Relaxed surfaces of FeGa3 (P42/mnm)

Miller indices refer to the conventional cell with roughly a = 6.3 Å, c = 6.6 Å. A slab's termination, or an adsorbate's site, needn't be the most stable one. Unless it was free, the lattice is the bulk crystal's, which may come from another functional.

A (100) slab (16 Fe and 48 Ga atoms), relaxed in r2SCAN:
64
Lattice="8.969 0 0 0.4384 8.9583 0 0 0 26.5102" pbc="T T F"
Ga 2.512 0.474 6.397
Ga 0.117 0.274 7.042
Ga 8.633 2.843 8.028
Fe 3.943 0.484 8.099
Ga 6.218 0.513 8.053
Ga 2.116 4.981 8.08
Fe 8.759 5.104 8.127
Ga 4.429 7.107 8.118
Ga 4.143 2.751 8.687
Ga 6.502 4.951 8.824
Ga 8.983 7.244 9.042
Fe 8.291 0.749 9.141
Ga 1.838 0.365 9.205
Fe 4.123 5.107 9.361
Ga 4.52 0.022 10.217
Ga 6.838 2.322 10.173
Ga 0.24 4.496 10.21
Ga 2.563 6.698 10.239
Fe 5.334 3.86 11.045
Ga 0.458 1.756 11.11
Ga 2.901 4.008 11.115
Ga 5.282 6.296 11.132
Fe 1.13 8.286 11.145
Ga 7.673 8.586 11.08
Ga 4.96 1.802 12.27
Fe 0.876 3.766 12.305
Ga 7.398 4.139 12.273
Ga 0.67 6.254 12.307
Fe 5.641 8.294 12.306
Ga 3.168 8.625 12.312
Ga 2.38 2.267 13.249
Ga 4.724 4.464 13.243
Ga 8.955 0.021 13.267
Ga 7.085 6.745 13.262
Ga 6.308 0.387 14.24
Fe 3.856 0.749 14.204
Ga 8.761 2.707 14.237
Ga 2.014 4.843 14.204
Fe 8.508 5.17 14.205
Ga 4.504 7.222 14.198
Ga 1.843 0.489 15.378
Ga 4.247 2.765 15.43
Ga 6.48 4.851 15.401
Fe 4.066 5.202 15.365
Ga 8.849 7.181 15.395
Fe 8.381 0.66 15.465
Ga 4.509 0.034 16.293
Ga 6.919 2.237 16.337
Ga 0.237 4.499 16.3
Ga 2.55 6.711 16.271
Fe 1.037 8.347 17.149
Ga 5.158 6.297 17.306
Fe 5.418 3.765 17.369
Ga 2.97 4.139 17.468
Ga 0.559 1.773 17.686
Ga 7.654 8.483 17.824
Fe 0.822 4.02 18.383
Ga 0.813 6.349 18.43
Fe 5.38 8.394 18.411
Ga 3.05 8.556 18.392
Ga 5.082 1.706 18.457
Ga 7.527 4.005 18.482
Ga 4.983 4.583 19.468
Ga 5.3 6.965 20.113

A (212) slab (20 Fe and 60 Ga atoms), relaxed in r2SCAN with the first 28 atoms held:
80
Lattice="8.969 0 0 -4.2653 13.1562 0 0 0 24.0008" pbc="T T F"
Ga 3.149 4.931 10.215
Ga 0.438 5.958 10.229
Ga 6.697 6.984 10.243
Fe -0.231 8.192 10.168
Ga 2.79 12.536 10.229
Fe 1.108 3.724 10.29
Ga 4.474 0.448 10.358
Ga 0.887 10.366 10.498
Ga 7.634 3.829 10.613
Fe 4.253 7.11 10.559
Ga 4.923 3.05 11.282
Ga -1.694 9.628 11.282
Ga 2.212 2.27 11.95
Fe 1.327 12.146 12.004
Ga 4.693 8.89 12.065
Ga 5.372 5.652 12.205
Ga 0.438 0.142 12.334
Ga 6.697 1.169 12.349
Fe -0.231 2.376 12.274
Ga 2.79 6.72 12.334
Ga -1.116 12.272 12.32
Fe -3.157 11.064 12.395
Ga 0.209 7.789 12.464
Ga 0.887 4.55 12.604
Fe 4.253 1.295 12.665
Ga 3.368 11.17 12.719
Ga 7.275 3.812 13.387
Ga 0.658 10.39 13.387
Ga 0.138 1.533 7.241
Ga 2.607 7.902 7.272
Ga 0.415 11.691 7.741
Ga 6.494 0.574 7.807
Ga -0.279 7.494 7.817
Ga 3.05 10.668 7.825
Ga -2.107 12.841 7.875
Ga 7.117 5.472 8.003
Fe 4.201 0.862 8.104
Ga 0.165 3.9 8.094
Fe 5.416 10.926 8.051
Ga 4.462 6.339 8.218
Fe 1.085 9.46 8.204
Ga -1.379 9.82 8.422
Ga 5.174 2.943 8.511
Fe 4.313 12.775 8.471
Ga 2.531 2.339 8.934
Ga 4.963 8.86 9.046
Fe 5.598 4.803 9.818
Ga 2.202 8.103 9.911
Ga 0.016 1.51 9.993
Ga -3.552 11.497 10.221
Ga -2.031 9.621 14.01
Ga 4.74 2.931 14.155
Fe 1.338 6.298 14.166
Ga 1.15 12.975 14.324
Ga 2.838 0.926 14.425
Ga -1.138 6.438 14.374
Ga 0.235 2 14.486
Ga 5.186 7.485 14.54
Fe 4.5 9.728 14.453
Fe 5.762 5.16 14.556
Ga 2.436 8.478 14.6
Fe -0.036 8.651 14.768
Ga -3.331 11.948 14.767
Ga 3.335 5.345 14.933
Ga 3.106 11.108 15.745
Ga 0.786 4.588 15.771
Fe 1.382 0.696 16.149
Ga 0.468 10.47 16.139
Fe 4.953 3.961 16.217
Ga 0.734 7.071 16.441
Ga 5.565 9.719 16.54
Ga 7.261 3.548 16.599
Fe 1.48 12.553 16.57
Fe 0.401 2.504 16.713
Ga 7.918 0.477 16.849
Ga 5.309 1.669 16.807
Ga 2.81 2.87 16.802
Ga -1.519 8.133 16.754
Ga -0.902 12.79 16.799
Ga 5.99 5.995 16.913

A (112) slab (16 Fe and 48 Ga atoms), relaxed in r2SCAN with the first 28 atoms held:
64
Lattice="8.7471 0 0 0 10.8949 0 0 0 24.1471" pbc="T T F"
Fe 4.374 10.153 10.074
Ga 3.015 1.276 10.487
Ga 5.732 1.276 10.487
Ga 2.187 4.053 10.559
Ga 6.56 4.053 10.559
Ga 1.358 6.83 10.63
Ga 7.389 6.83 10.63
Ga 2.187 9.5 10.559
Ga 6.56 9.5 10.559
Fe 0 8.847 11.043
Ga 4.374 5.633 11.297
Ga 0 0.292 11.44
Fe 1.374 2.297 11.862
Fe 7.373 2.297 11.862
Ga 0 4.302 12.285
Ga 4.374 9.856 12.428
Fe 0 6.642 12.681
Ga 1.358 8.659 13.094
Ga 7.389 8.659 13.094
Ga 2.187 0.541 13.166
Ga 6.56 0.541 13.166
Ga 3.015 3.318 13.238
Ga 5.732 3.318 13.238
Ga 2.187 5.989 13.166
Ga 6.56 5.989 13.166
Fe 4.374 5.336 13.651
Ga 0 2.121 13.904
Ga 4.374 7.675 14.047
Ga 4.374 6.596 7.354
Fe 0 2.876 7.533
Ga 0 0.59 7.57
Ga 2.29 2.082 7.605
Ga 6.457 2.082 7.605
Ga 1.414 4.68 7.975
Ga 7.333 4.68 7.975
Ga 2.076 7.717 7.998
Ga 6.671 7.717 7.998
Ga 3.01 10.293 8.029
Ga 5.737 10.293 8.029
Fe 4.374 1.396 8.434
Ga 4.374 3.831 8.629
Ga 0 9.223 8.572
Fe 2.986 5.831 9.23
Fe 5.761 5.831 9.23
Ga 0 2.499 9.835
Ga 4.374 7.82 9.825
Fe 2.986 9.67 14.484
Fe 5.761 9.67 14.484
Ga 0 6.36 14.905
Ga 4.374 0.781 15.046
Fe 4.374 3.167 15.252
Ga 2.948 5.089 15.728
Ga 5.799 5.089 15.728
Ga 1.386 10.776 15.737
Ga 7.361 10.776 15.737
Ga 2.262 2.472 16.045
Ga 6.485 2.472 16.045
Ga 2.116 7.996 16.005
Ga 6.631 7.996 16.005
Fe 0 1.678 16.183
Ga 4.374 9.154 16.419
Ga 0 3.957 16.736
Fe 1.084 6.104 16.905
Fe 7.663 6.104 16.905

A (103) slab (20 Fe and 60 Ga atoms), relaxed in r2SCAN:
80
Lattice="6.1851 0 0 0 19.6593 0 0 0 24.3574" pbc="T T F"
Ga 5.697 16.671 6.976
Ga 2.164 11.492 7.357
Ga 0.929 1.456 7.567
Ga 5.747 19.105 7.745
Ga 3.113 13.938 7.821
Ga 0.035 3.993 7.941
Fe 3.93 4.541 8.02
Fe 5.391 14.566 7.951
Ga 3.565 9.648 8.092
Fe 2.235 3.19 8.441
Fe 0.85 13.113 8.382
Ga 1.039 8.586 8.563
Ga 2.074 18.422 8.553
Ga 3.396 1.104 8.707
Ga 6.045 10.967 8.764
Ga 5.168 6.531 8.856
Ga 4.014 16.338 8.986
Ga 2.057 5.507 9.133
Ga 1.074 15.346 9.21
Fe 5.137 8.931 9.679
Fe 4.154 18.737 9.699
Ga 5.158 13.382 9.917
Ga 4.108 3.461 9.988
Ga 3.066 7.874 10.083
Ga 0.068 17.808 10.127
Ga 2.136 12.401 10.332
Ga 1.017 2.526 10.398
Fe 0.895 7.075 10.472
Fe 2.213 16.914 10.5
Ga 5.229 0.748 11.004
Ga 4.058 10.571 11.028
Ga 6.147 5.045 11.138
Ga 0.898 9.435 11.226
Ga 3.134 14.896 11.214
Ga 2.253 19.294 11.228
Fe 5.221 3.043 11.935
Ga 5.147 7.565 11.858
Fe 4.077 12.89 11.89
Ga 4.153 17.408 11.857
Ga 0.016 11.986 12.114
Ga 3.109 2.135 12.243
Fe 2.129 11.078 12.422
Fe 0.984 1.231 12.468
Ga 2.055 6.556 12.5
Ga 1.061 16.373 12.5
Ga 3.99 4.687 13.132
Ga 5.345 14.487 13.129
Ga 0.041 18.885 13.143
Ga 3.055 9.076 13.22
Ga 0.965 3.551 13.329
Ga 2.137 13.374 13.354
Fe 3.987 7.046 13.886
Fe 5.305 16.867 13.858
Ga 5.228 1.721 14.026
Ga 4.109 11.595 13.959
Ga 3.16 15.973 14.231
Ga 6.159 6.247 14.274
Ga 2.065 0.739 14.44
Ga 1.016 10.661 14.369
Fe 2.045 5.19 14.678
Fe 1.061 15.043 14.659
Ga 4.167 18.435 15.148
Ga 5.15 8.615 15.225
Ga 0.921 17.443 15.371
Ga 2.075 7.591 15.501
Ga 2.952 3.155 15.593
Ga 0.303 13.018 15.65
Ga 4.132 5.535 15.795
Ga 5.167 15.359 15.805
Fe 5.327 10.932 15.916
Fe 3.943 1.008 15.975
Ga 0.473 4.473 16.265
Fe 0.837 9.58 16.337
Ga 3.128 10.129 16.416
Fe 2.299 19.215 16.406
Ga 0.02 0.183 16.536
Ga 2.654 14.676 16.613
Ga 4.022 12.665 16.791
Ga 5.256 2.63 17
Ga 2.604 17.11 17.382

A (312) slab (28 Fe and 84 Ga atoms), relaxed in r2SCAN:
112
Lattice="10.8949 0 0 -3.1504 13.6119 0 0 0 25.5547" pbc="T T F"
Ga 7.042 8.028 7.077
Ga 8.523 1.624 7.255
Ga -2.848 12.309 7.323
Ga 8.737 5.665 7.385
Ga 0.045 1.162 7.571
Fe 6.318 5.809 7.574
Ga -0.611 10.799 7.631
Ga -1.294 8.262 7.686
Ga 5.005 1.48 7.886
Ga 4.448 7.788 7.939
Ga 1.381 8.373 8.013
Fe 8.017 9.99 7.978
Fe -0.052 6.41 8.141
Ga 3.122 12.501 8.285
Ga 2.514 1.526 8.409
Ga 0.094 4.121 8.397
Fe 1.536 10.845 8.461
Ga 5.551 10.202 8.632
Ga 6.771 3.517 8.707
Ga 4.5 5.278 8.856
Fe 3.275 9.669 8.948
Fe 7.058 1.009 8.996
Ga 5.827 13.09 9.073
Ga 1.862 6.018 9.328
Ga 0.484 12.755 9.419
Ga 7.088 6.326 9.584
Fe 7.436 11.343 9.551
Fe 0.542 2.269 9.75
Ga 9.067 2.154 9.997
Ga 7.847 8.882 10.046
Ga -2.438 13.442 10.058
Ga -1.003 6.486 10.223
Ga 2.557 3.399 10.47
Ga 0.981 10.129 10.487
Ga 5.085 1.363 10.587
Ga 3.448 7.972 10.613
Fe 2.758 0.939 10.783
Fe 3.52 5.52 10.935
Ga 3.731 10.901 10.877
Ga -1.658 10.984 10.994
Ga -0.034 4.053 11.242
Ga 5.336 4.075 11.189
Ga 7.295 0.081 11.343
Fe 7.066 2.562 11.275
Fe 7.902 7.074 11.552
Ga 8.115 4.639 11.686
Ga 6.368 11.397 11.673
Ga 5.541 6.753 11.812
Ga 0.663 1.537 12.11
Ga 1.5 6.134 12.241
Ga -0.996 8.203 12.339
Ga -0.092 12.813 12.304
Fe -0.81 5.767 12.642
Fe -0.002 10.325 12.562
Ga 3.331 2.032 12.777
Ga 8.778 2.032 12.777
Ga 1.756 8.838 12.777
Ga 7.203 8.838 12.777
Fe 4.321 11.909 12.913
Fe 3.513 7.351 12.993
Ga 4.508 9.472 13.216
Ga 3.604 4.862 13.251
Ga 2.012 11.541 13.313
Ga 5.999 2.527 13.445
Ga -2.03 10.922 13.743
Ga 8.038 6.278 13.881
Ga 6.291 13.036 13.869
Fe 6.504 10.601 14.002
Ga -0.634 3.983 14.212
Ga 6.696 0.01 14.313
Fe 10.491 1.501 14.279
Ga -1.825 13.601 14.366
Ga 5.17 6.691 14.561
Fe -0.009 12.156 14.62
Ga -0.22 6.774 14.678
Fe 3.904 3.124 14.772
Ga 0.063 9.704 14.942
Ga 1.577 2.7 14.967
Ga 4.105 0.664 15.084
Ga 2.53 7.547 15.068
Ga 4.514 11.189 15.331
Ga 5.949 4.233 15.496
Ga 6.559 8.793 15.509
Ga 8.49 1.91 15.557
Fe 6.12 1.794 15.805
Fe 6.971 6.332 16.004
Ga 7.318 11.349 15.971
Ga 3.027 4.92 16.135
Ga 1.649 11.658 16.227
Ga 8.579 4.585 16.482
Fe -0.396 3.055 16.559
Fe 0.236 8.006 16.606
Ga -0.989 12.397 16.699
Ga -0.109 0.547 16.848
Ga 8.855 7.473 16.923
Ga 4.148 2.537 17.146
Fe 1.975 6.83 17.094
Ga 3.417 13.554 17.158
Ga 0.39 5.174 17.27
Fe 3.563 11.265 17.414
Ga 2.131 9.303 17.542
Fe 6.389 7.685 17.576
Ga -0.937 9.888 17.616
Ga 1.657 2.584 17.668
Ga 4.123 6.876 17.924
Ga 4.806 9.414 17.868
Ga 6.617 2.901 17.983
Fe 8.089 11.866 17.981
Ga 6.359 5.367 18.232
Ga 5.67 12.01 18.17
Ga 9.034 2.439 18.3
Ga 7.364 9.647 18.478

A (101) slab (24 Fe and 72 Ga atoms), relaxed in r2SCAN:
96
Lattice="6.1851 0 0 0 17.938 0 0 0 27.5774" pbc="T T F"
Ga 2.945 2.518 7.28
Ga 0.211 7.07 7.274
Ga 0.106 15.858 7.37
Ga 1.035 4.207 7.533
Ga 2.155 8.796 7.461
Ga 2.129 17.564 7.629
Fe 3.981 0.835 8.624
Fe 5.36 5.332 8.573
Fe 4.013 9.759 8.625
Ga 5.175 11.806 8.618
Ga 5.263 2.871 8.798
Ga 4.081 7.345 8.76
Fe 5.42 14.202 8.92
Ga 4.093 16.304 8.987
Ga 3.072 13.604 9.085
Ga 0.001 0.257 9.182
Ga 3.162 4.71 9.151
Ga 0.005 9.169 9.192
Ga 2.153 11.047 9.395
Ga 2.137 1.943 9.805
Ga 1.029 6.427 9.757
Fe 0.839 13.08 9.931
Ga 1.083 15.458 9.873
Fe 1.014 3.992 10.022
Fe 2.138 8.515 9.976
Fe 2.14 17.453 10.106
Ga 5.222 5.091 11.005
Ga 4.059 9.663 11.006
Ga 4.118 0.636 11.066
Ga 5.13 14.094 11.211
Ga 0.058 11.472 11.446
Ga 6.164 2.548 11.527
Ga 3.164 7.037 11.46
Ga 3.143 16.07 11.669
Ga 2.192 4.444 11.992
Ga 0.949 8.935 11.956
Ga 2.118 13.429 12.041
Ga 0.943 17.916 12.069
Fe 4.085 5.586 13.041
Fe 5.231 1.099 13.111
Fe 5.21 10.098 13.05
Fe 4.05 14.553 13.173
Ga 4.069 3.139 13.446
Ga 5.215 7.639 13.365
Ga 4.056 12.112 13.459
Ga 5.239 16.599 13.526
Ga 0.019 4.911 13.74
Ga 3.082 9.41 13.682
Ga 3.111 0.451 13.838
Ga 6.174 13.889 13.895
Ga 0.977 2.222 14.131
Ga 2.147 6.701 14.052
Ga 0.963 11.188 14.118
Ga 2.123 15.66 14.212
Fe 0.957 8.746 14.404
Fe 2.138 4.262 14.466
Fe 2.117 13.201 14.527
Fe 0.992 17.713 14.536
Ga 4.036 5.383 15.508
Ga 5.211 9.871 15.536
Ga 5.285 0.917 15.585
Ga 4.042 14.364 15.622
Ga 0.051 7.229 15.908
Ga 3.072 2.814 16.051
Ga 3.15 11.827 16.131
Ga 0.072 16.263 16.117
Ga 2.037 9.205 16.366
Ga 1.026 4.725 16.511
Ga 2.13 0.27 16.573
Ga 0.967 13.636 16.571
Fe 5.233 5.846 17.472
Fe 4.107 1.369 17.556
Fe 3.932 10.219 17.646
Fe 5.231 14.784 17.601
Ga 4.176 7.841 17.705
Ga 5.229 3.418 17.772
Ga 4.121 16.872 17.82
Ga 5.246 12.252 18.182
Ga 0.069 0.651 18.427
Ga 3.094 5.104 18.396
Ga 3.097 14.13 18.386
Ga 6.165 9.695 18.492
Ga 1.001 6.995 18.59
Fe 2.327 9.097 18.658
Ga 2.171 2.49 18.779
Ga 0.989 15.954 18.818
Fe 2.268 0.029 19.004
Fe 0.888 4.526 18.953
Ga 2.082 11.493 18.96
Fe 0.921 13.54 18.952
Ga 5.222 5.735 19.948
Ga 4.128 1.154 20.045
Ga 5.248 14.504 20.117
Ga 3.199 7.441 20.207
Ga 6.038 2.844 20.297
Ga 3.304 16.229 20.303

A (213) slab (24 Fe and 72 Ga atoms), relaxed in r2SCAN with the first 36 atoms held:
96
Lattice="10.8949 0 0 3.5113 13.3771 0 0 0 24.2529" pbc="T T F"
Ga 7.314 7.645 10.363
Ga 4.787 0.076 10.546
Ga 5.984 3.163 10.48
Fe 9.32 6.216 10.51
Ga 2.117 0.874 10.778
Ga 7.564 0.874 10.778
Ga 10.341 1.673 11.009
Fe 9.32 8.91 11.045
Ga 12.655 11.963 11.075
Ga 11.325 7.481 11.192
Ga 10.341 4.337 11.539
Ga 2.117 5.164 11.63
Ga 7.564 5.164 11.63
Fe 2.769 7.403 11.581
Fe 1.464 2.925 11.679
Ga 4.787 5.991 11.721
Ga 3.803 2.847 12.068
Fe 5.808 1.418 12.215
Ga 5.984 11.742 12.185
Ga 4.787 8.655 12.251
Ga 7.564 9.454 12.482
Ga 13.011 9.454 12.482
Ga 10.341 10.252 12.714
Fe 5.808 4.112 12.75
Ga 9.144 7.165 12.78
Ga 7.814 2.683 12.897
Ga 10.341 12.917 13.244
Ga 4.053 0.366 13.335
Ga 9.5 0.366 13.335
Fe 10.153 2.605 13.286
Ga 1.276 1.193 13.426
Fe 12.359 11.504 13.384
Ga 3.803 11.427 13.773
Ga 2.473 6.944 13.89
Fe 5.808 9.997 13.92
Ga 1.276 3.857 13.956
Ga 9.23 11.044 6.846
Ga 3.922 10.551 7.215
Ga 13.408 12.661 7.206
Fe 1.959 2.721 7.302
Ga 11.269 9.65 7.464
Ga 4.135 3.776 7.612
Ga 6.389 11.465 7.562
Ga 4.52 8.189 7.694
Fe 1.966 4.825 7.754
Ga 5.592 1.437 7.892
Ga 10.971 1.513 7.952
Ga 2.989 0.736 8.151
Fe 6.417 3.625 8.245
Fe 8.401 12.609 8.273
Ga 8.211 2.175 8.416
Ga 10.824 12.535 8.539
Ga 10.971 5.639 8.838
Ga 5.643 5.753 8.823
Fe 12.8 10.967 8.77
Ga 8.225 4.884 8.947
Ga 9.791 7.989 8.862
Fe 9.33 0.346 9.313
Ga 2.908 6.382 9.298
Ga 1.737 3.352 9.49
Ga 3.943 12.301 9.568
Ga 2.905 9.12 9.834
Fe 4.947 7.71 9.929
Ga 5.654 9.946 9.856
Ga 8.316 10.761 9.862
Fe 6.277 12.219 9.903
Ga 11.057 10.079 10.075
Ga 4.064 4.649 14.202
Ga 9.517 4.66 14.242
Ga 6.814 5.306 14.389
Ga 5.619 2.335 14.461
Fe 5.815 12.729 14.483
Ga 7.786 11.219 14.765
Fe 10.174 11.166 14.948
Ga 6.768 8.209 15.1
Fe 8.735 6.698 15.157
Ga 12.162 9.707 15.249
Ga 4.076 8.974 15.322
Ga 9.459 8.981 15.288
Ga 12.05 12.559 15.559
Ga 9.799 2.049 15.728
Fe 2.358 5.318 15.681
Ga 11.065 6.809 15.715
Ga 0.576 0.171 15.895
Ga 3.456 0.657 16.017
Fe 2.425 7.475 16.057
Ga 5.175 11.107 16.138
Ga 9.479 13.022 16.228
Fe 6.994 6.187 16.454
Ga 3.451 3.441 16.611
Ga 7.554 1.772 16.679
Fe 5.249 1.941 16.71
Ga 11.433 4.186 16.674
Ga 4.603 6.5 16.655
Ga 6.147 4.105 17.039
Ga 9.071 5.262 17.142
